Relaxed structures from a DFT study of interstitial H near the interface of amorphous HfO2 on amorphous InGaZn4O7

They can include metastable forms and reference structures, such as a clean host or a free molecule. Learned potentials proposed many of the starting structures, and made any amorphous part.

A periodic cell (Ga22HHf80In22O314Zn88, net moment 1 μB), relaxed in HSE06:
527
Lattice="11 11 0 -11 11 0 0 0 26.5684" pbc="T T T"
O -6.613 8.615 0.118
O 4.384 8.617 0.119
O -0.058 7.112 0.534
O -0.058 18.11 0.539
O 2.946 6.479 0.646
O 2.946 17.478 0.646
In 1.479 2.507 0.85
O -4.228 8.969 0.905
O 6.773 8.965 0.902
O -1.283 9.496 0.866
In 1.482 13.505 0.85
O -1.284 20.494 0.869
Zn -3.656 7.104 1.1
Zn 0.163 10.785 1.054
Zn -3.657 18.1 1.105
Zn 0.162 21.784 1.054
O -4.828 5.547 1.305
O -4.83 16.544 1.31
Zn -8.135 8.372 1.431
Zn 2.864 8.371 1.435
Zn -5.089 12.788 1.409
Zn 5.912 12.786 1.409
O 1.291 4.47 1.46
O -9.131 9.97 1.484
O 1.867 9.968 1.489
O -5.837 10.978 1.502
O 5.164 10.976 1.505
O 1.288 15.468 1.454
In -3.011 10.506 1.56
In 7.987 10.502 1.563
O -0.121 1.578 2.017
Zn 4.424 6.031 1.961
O -0.121 12.579 2.018
Zn 4.428 17.033 1.957
Zn -0.82 7.92 2.171
Zn -7.674 11.071 2.163
Zn 3.327 11.066 2.167
Zn -0.825 18.916 2.176
O -3.169 12.427 2.279
O 7.831 12.425 2.281
Zn -5.46 9.16 2.498
Zn 5.542 9.152 2.496
O -8.363 12.873 2.472
O 2.639 12.87 2.47
O -5.586 14.22 2.58
O 5.419 14.224 2.575
O -2.087 4.116 2.666
Zn -4.067 4.368 2.683
O -2.095 15.116 2.68
Zn -4.075 15.365 2.695
Ga -1.686 2.354 2.757
O -2.559 7.236 2.77
Ga -1.686 13.356 2.76
O -2.563 18.234 2.779
O -6.761 7.815 2.861
O 4.238 7.812 2.862
Zn 1.49 5.173 3.204
Zn 1.493 16.175 3.195
O 3.47 5.425 3.607
O 0.131 6.511 3.644
O 7.061 9.949 3.563
O -3.941 9.956 3.566
O 3.473 16.424 3.599
Zn 0.998 1.853 3.72
Zn 1 12.849 3.721
In -7.245 14.216 3.731
In 3.758 14.214 3.724
O 0.129 17.504 3.651
O -0.729 9.172 3.908
O -0.731 20.168 3.912
O -6.994 10.586 4.011
O 4.002 10.58 4.012
In -1.93 5.693 4.107
In -1.941 16.694 4.118
O 1.745 3.536 4.43
Zn -2.776 8.652 4.391
Zn 8.223 8.654 4.408
Zn -5.197 11.241 4.393
Zn 5.802 11.228 4.389
O 1.747 14.536 4.422
O -1.025 1.879 4.494
O -1.024 12.881 4.496
O -3.881 4.876 4.602
Ga 3.641 7.057 4.59
O 2.204 8.351 4.587
O -3.895 15.882 4.613
Ga 3.638 18.059 4.582
O 2.202 19.359 4.58
Zn -0.851 10.942 4.72
Zn 10.15 10.941 4.722
Ga 0.415 7.955 4.763
Ga 0.415 18.952 4.763
O -5.966 13.09 5.044
O 5.038 13.078 5.03
O -9.707 11.311 5.097
O 1.293 11.304 5.101
Ga -8.249 10.038 5.165
Ga 2.754 10.029 5.172
Zn -4.615 14.378 5.503
Zn 6.396 14.363 5.476
O -2.696 7.189 5.654
O -5.928 7.395 5.687
O 5.072 7.406 5.685
O -2.705 18.186 5.672
O -0.925 4.962 5.847
Zn 1.077 4.685 5.914
Zn 1.062 15.688 5.891
O -0.935 15.962 5.857
Zn -1.405 3.065 6.091
Zn -4.445 6.149 6.054
O -2.071 10.435 6.129
O 8.928 10.425 6.126
Zn -1.41 14.062 6.095
Zn -4.461 17.158 6.065
O 2.397 17.097 6.238
O 2.405 6.087 6.279
O -4.965 10.865 6.386
O 6.038 10.854 6.379
O 0.104 7.937 6.568
O 0.103 18.932 6.569
Ga 1.21 1.35 6.652
Zn -5.608 8.993 6.73
Ga 1.215 12.344 6.655
O -3.207 13.434 6.744
O 7.798 13.427 6.736
Zn 5.39 8.989 6.755
Zn -6.305 12.322 6.777
Zn 4.701 12.314 6.765
O 0.486 2.992 6.929
O -7.687 9.508 6.879
O 3.321 9.502 6.883
Ga -3.29 11.525 6.947
Ga 7.708 11.515 6.947
O 0.492 13.991 6.918
O -5.594 15.548 6.906
O 5.411 15.525 6.872
In -1.501 6.568 7.305
In -1.509 17.565 7.322
Zn -0.782 9.574 7.359
O -8.124 12.136 7.415
O 2.882 12.128 7.411
Zn 3.741 16.295 7.399
Zn -0.792 20.563 7.366
Zn 3.736 5.307 7.498
Zn 2.02 18.681 7.517
Zn 2.014 7.657 7.552
O 0.161 0.281 7.727
O 0.148 11.3 7.735
O -3.317 5.53 7.978
O -3.301 16.519 8.037
O 6.378 8.336 8.364
O -4.605 8.373 8.355
In -4.376 14.668 8.428
In 6.639 14.659 8.402
Ga -8.324 10.468 8.466
Ga 2.696 10.456 8.467
O -5.735 13.047 8.51
O 5.283 13.034 8.491
Zn 0.666 3.896 8.723
O -0.292 5.585 8.735
O -1.571 8.406 8.75
Zn 0.702 14.894 8.693
O -0.275 16.57 8.738
O 1.495 9.088 8.846
O -3.28 11.285 8.76
O 7.722 11.267 8.757
O 2.677 15.156 8.848
O 3.557 17.929 8.784
O -1.571 19.389 8.761
O 2.635 4.152 8.912
O 3.516 6.893 8.864
O 1.502 20.078 8.851
Zn -7.655 13.361 9.22
Zn 3.369 13.357 9.207
Zn -6.326 8.398 9.42
Ga 0.269 0.93 9.452
Zn 4.674 8.339 9.458
Ga 0.286 11.934 9.461
In -4.204 6.477 9.583
O 4.229 10.236 9.594
O -6.791 10.273 9.591
Zn -5.248 11.549 9.613
Zn 5.761 11.559 9.638
In -4.209 17.453 9.637
O -0.293 2.598 9.816
In -3.262 9.366 9.775
In 7.732 9.35 9.791
O -8.934 11.775 9.848
O 2.088 11.772 9.844
O -0.235 13.619 9.84
O 5.432 15.892 10.018
O -5.613 15.908 10.061
In -0.041 8.952 10.281
In 3.451 16.546 10.332
In -0.028 19.957 10.293
O -0.848 10.893 10.413
O 10.14 10.883 10.399
Zn -2.756 12.35 10.448
Zn 8.291 12.362 10.423
O -3.6 14.13 10.422
O 7.405 14.125 10.4
In 3.335 5.511 10.461
Ga -0.706 5.932 10.463
Ga -0.676 16.931 10.46
O -5.004 7.928 10.845
O -2.551 6.134 10.883
O 6.1 7.981 10.872
O -2.503 17.088 10.931
O 4.158 13.028 11.026
O 0.516 7.146 11.089
O -4.102 10.973 11.096
O 6.941 10.984 11.103
O -6.91 13.094 11.06
O 0.534 18.144 11.089
Zn 5.615 14.331 11.356
Zn -5.416 14.357 11.376
O -2.086 8.875 11.479
In 3.362 10.924 11.51
In -7.665 10.973 11.531
O -2.048 19.862 11.491
Zn -2.561 4.281 11.633
Zn -2.533 15.251 11.643
O -0.565 4.566 11.717
H 1.415 15.493 11.664
Zn -0.235 2.633 11.773
Zn -0.266 13.579 11.787
O 2.378 15.435 11.824
O -0.379 15.586 11.755
O -9.388 9.785 11.944
O 1.613 9.807 11.946
O 2.315 4.617 12.089
O 3.724 6.926 12.071
O 3.68 17.773 12.143
Zn 2.057 7.948 12.173
Zn -1.59 10.611 12.243
Zn 9.403 10.627 12.236
Zn 2.047 18.924 12.19
O -1.933 12.604 12.312
O 9.083 12.612 12.307
Zn 2.814 13.514 12.416
Zn -8.254 13.679 12.389
Zn -2.706 7.394 12.545
Ga -5.861 7.902 12.551
Ga 5.183 7.95 12.568
O -6.314 9.687 12.569
O 4.737 9.739 12.604
Zn -2.7 18.414 12.562
Zn -4.662 10.769 12.94
Zn 6.384 10.804 12.946
O 1.026 1.834 12.968
O 1.018 12.841 12.98
Zn 0.565 5.456 13.078
O 5.119 15.034 13.138
O -5.844 15.017 13.192
Zn 0.169 16.665 13.306
O -4.474 7.035 13.424
O 6.557 7.045 13.44
O -7.26 11.907 13.465
O 3.714 11.936 13.463
O -2.832 4.117 13.559
Zn 3.487 5.1 13.644
O -2.794 15.11 13.556
Zn 3.476 16.141 13.61
Zn -9.955 10.869 13.689
Zn 1.049 10.862 13.695
O 1.388 7.131 13.789
O -4.467 12.615 13.795
O 6.527 12.646 13.794
O 1.354 18.141 13.81
O -1.466 6.678 13.892
O -0.806 9.982 13.883
Ga -2.746 13.279 13.887
Ga 8.265 13.289 13.866
O -0.817 21.007 13.885
Zn -4.525 5.092 13.969
Zn -4.493 16.099 13.965
O -1.457 17.682 13.954
Zn -0.26 8.13 14.338
O -3.852 9.595 14.29
O 7.161 9.611 14.302
O 2.927 14.25 14.329
O 2.948 3.184 14.393
Zn -0.267 19.208 14.425
O -0.086 4.274 14.635
Zn -6.953 10.244 14.611
Zn 4.074 10.263 14.625
O -6.514 8.206 14.748
O 4.508 8.211 14.744
Hf -6.204 13.23 14.691
Hf 4.796 13.258 14.684
O -0.138 15.272 14.731
O -8.855 9.713 14.912
O 2.179 9.735 14.907
Hf 1.121 2.695 14.977
Hf 1.119 13.713 14.979
O -1.713 12.536 15.208
O 9.288 12.543 15.196
Hf -1.735 5.272 15.348
O 3.083 5.758 15.45
Hf 2.566 7.72 15.437
Hf -2.273 10.333 15.378
Hf 8.726 10.349 15.392
O 3.068 16.757 15.438
Hf -4.509 7.859 15.526
Hf -1.781 16.259 15.471
Hf 2.56 18.716 15.466
O -3.751 5.908 15.613
Hf 6.49 7.863 15.55
O -10.029 11.866 15.598
O 0.977 11.88 15.591
O -3.764 16.897 15.634
O -6.255 11.692 16.036
O 4.761 11.714 16.017
O 5.077 14.785 16.027
O -2.544 8.361 16.117
O -5.937 14.762 16.063
O -2.533 19.352 16.121
O -2.825 3.778 16.235
O 0.633 7.96 16.166
O 0.632 18.904 16.206
O -2.858 14.749 16.253
O -3.494 11.463 16.541
O -0.763 10.012 16.621
O 7.524 11.478 16.562
O -0.742 20.988 16.603
O 1.795 3.323 16.8
O 1.837 14.313 16.788
Hf -9.696 10.302 16.887
Hf 1.293 10.291 16.866
O -5.641 6.572 17.018
O 5.366 6.59 17.028
O -5.142 9.106 17.016
O 5.86 9.123 17.019
Hf 3.347 4.631 17.134
O -1.194 6.041 17.129
Hf 3.372 15.648 17.132
O -8.113 8.793 17.214
O 2.884 8.783 17.203
Hf 8.712 13.091 17.235
O -1.22 17.044 17.211
Hf -2.307 13.049 17.257
Hf -4.416 4.731 17.377
Hf -4.456 15.71 17.404
Hf -0.919 8.048 17.469
Hf -0.912 19.062 17.506
Hf -5.174 11.076 17.672
Hf 5.833 11.091 17.678
O -0.777 3.521 18.063
O -9.066 11.728 18.083
O 1.918 11.716 18.077
O -0.782 14.514 18.054
Hf -6.532 7.934 18.198
Hf 4.454 7.94 18.2
O -0.866 1.037 18.288
O 2.954 6.236 18.317
O -0.861 12.039 18.302
O 7.222 13.875 18.334
O 2.961 17.247 18.311
O -3.782 13.878 18.355
Hf 0.881 2.32 18.516
Hf 0.887 13.321 18.508
O -6.154 15.272 18.513
O 4.87 15.268 18.494
O 0.306 9.405 18.649
O -3.334 5.818 18.738
O 0.293 20.439 18.661
O -3.371 16.798 18.766
O -2.27 8.676 18.917
O -2.282 19.684 18.926
O -6.269 9.881 18.98
O 4.718 9.894 18.971
O -3.501 11.324 18.991
O 7.476 11.303 19.018
O 2.296 3.808 19.2
Hf -1.463 5.111 19.192
O -5.931 12.486 19.217
O 5.069 12.496 19.21
O 2.302 14.819 19.19
Hf -1.506 16.077 19.216
O 0.283 6.865 19.331
O 0.324 17.925 19.359
Hf -1.65 10.608 19.575
Hf 9.344 10.62 19.582
O -5.376 7.428 19.839
O 5.617 7.443 19.842
Hf 1.829 5.682 20.083
Hf -6.843 14.225 20.1
Hf 4.164 14.235 20.086
Hf 1.832 16.694 20.083
Hf -3.352 7.698 20.301
Hf 7.639 7.702 20.308
Hf -3.817 12.982 20.339
Hf 7.187 12.994 20.326
O -2.366 3.64 20.38
Hf 1.054 8.773 20.372
O -2.375 14.625 20.396
Hf 1.049 19.768 20.38
O 0.612 2 20.517
O 0.618 13.006 20.512
O 2.742 7.572 20.618
O -8.622 10.316 20.564
O 2.381 10.313 20.565
Hf -6.667 10.97 20.563
Hf 4.338 10.978 20.561
O 2.749 18.576 20.629
O -0.07 4.677 20.725
O -0.074 15.687 20.713
O 8.967 12.132 20.849
O -2.031 6.407 20.925
O -2.031 12.121 20.853
O -2.029 17.41 20.919
O -0.135 10.345 21.055
O -5.131 14.414 21.109
O 5.872 14.42 21.104
O -0.142 21.343 21.064
O 3.537 4.98 21.188
O -7.689 12.665 21.189
O 3.31 12.671 21.175
O 3.542 15.987 21.184
O -2.661 9.517 21.281
O 8.333 9.52 21.291
O -4.857 11.509 21.427
O 6.14 11.522 21.431
Hf -1.002 2.743 21.57
Hf -0.994 13.727 21.574
Hf -6.325 7.394 21.676
Hf 4.673 7.397 21.678
Hf -9.441 11.712 21.842
Hf 1.566 11.714 21.838
O -6.307 9.449 21.905
O 4.694 9.453 21.9
O -0.059 7.991 22.058
O -0.064 18.992 22.071
O -4.305 7.993 22.16
O 6.692 7.993 22.165
O 1.385 5.946 22.308
O 1.384 16.945 22.305
Hf -0.794 5.897 22.461
Hf -0.794 16.899 22.46
O -5.274 5.89 22.635
O 5.722 5.89 22.634
Hf -4.425 10.042 22.727
Hf 6.575 10.049 22.724
O -3.186 13.527 22.661
O 7.825 13.536 22.658
Hf -1.133 9.861 22.846
O -0.174 1.163 22.944
Hf 9.866 9.864 22.854
O -0.17 12.166 22.938
O 1.715 3.263 22.974
O -9.376 9.725 23.005
O 1.621 9.728 23.002
O 1.716 14.265 22.972
Hf -4.48 15.076 22.967
Hf 6.523 15.075 22.965
Hf 2.934 4.687 23.141
Hf 2.938 15.689 23.137
O -0.72 3.951 23.19
O -0.722 14.949 23.183
O -2.743 5.495 23.424
O 3.543 7.275 23.358
O -2.744 16.498 23.419
O 3.545 18.268 23.358
Hf 1.516 7.715 23.46
Hf 1.518 18.713 23.462
O -2.731 10.888 23.555
O 8.267 10.891 23.559
O -6.397 14.491 23.629
O 4.604 14.491 23.626
O -2.181 8.275 23.781
O -8.654 11.996 23.78
O 2.35 11.997 23.775
O -2.184 19.277 23.791
Hf -3.904 7.079 24.094
Hf -3.905 18.081 24.099
O -5.282 11.592 24.224
O 5.718 11.596 24.226
Hf 0.526 2.468 24.494
O -0.06 6.726 24.461
O -4.955 8.892 24.498
O 6.043 8.894 24.498
Hf 0.529 13.471 24.494
O -0.058 17.724 24.466
Hf -3.261 12.511 24.644
Hf 7.739 12.513 24.648
O -0.226 9.665 24.726
O -0.225 20.664 24.733
Hf -6.952 12.887 24.847
Hf 4.05 12.888 24.847
Zn -1.874 4.144 24.886
O 2.44 5.681 24.858
Zn -1.875 15.144 24.883
O 2.441 16.678 24.856
Hf -9.167 10.434 24.997
Hf 1.833 10.436 24.993
O -3.829 14.585 24.955
O 7.169 14.583 24.955
O -1.474 2.105 25.098
O -1.473 13.104 25.09
O -5.417 6.12 25.245
O 5.581 6.122 25.246
O 2.138 8.417 25.272
O 2.14 19.414 25.273
Hf -7.107 7.161 25.466
Hf 3.891 7.164 25.467
O 2.388 2.904 25.595
Hf -1.16 8.098 25.637
O 2.387 13.902 25.594
Hf -1.16 19.096 25.641
O -0.025 4.111 25.726
O -7.342 11.027 25.745
O 3.657 11.027 25.744
O -0.027 15.112 25.721
O -2.817 6.997 25.898
O -2.817 17.991 25.902
O 0.808 0.881 26.042
O 0.808 11.881 26.04
Hf -5.449 10.184 26.061
Hf 5.55 10.184 26.062
O -3.723 11.386 26.303
O 7.276 11.387 26.306
Zn -5.101 15.404 26.257
Zn 5.898 15.403 26.256
Hf 1.082 5.635 26.402
O -5.891 13.599 26.359
O 5.108 13.6 26.36
Hf 1.081 16.636 26.398
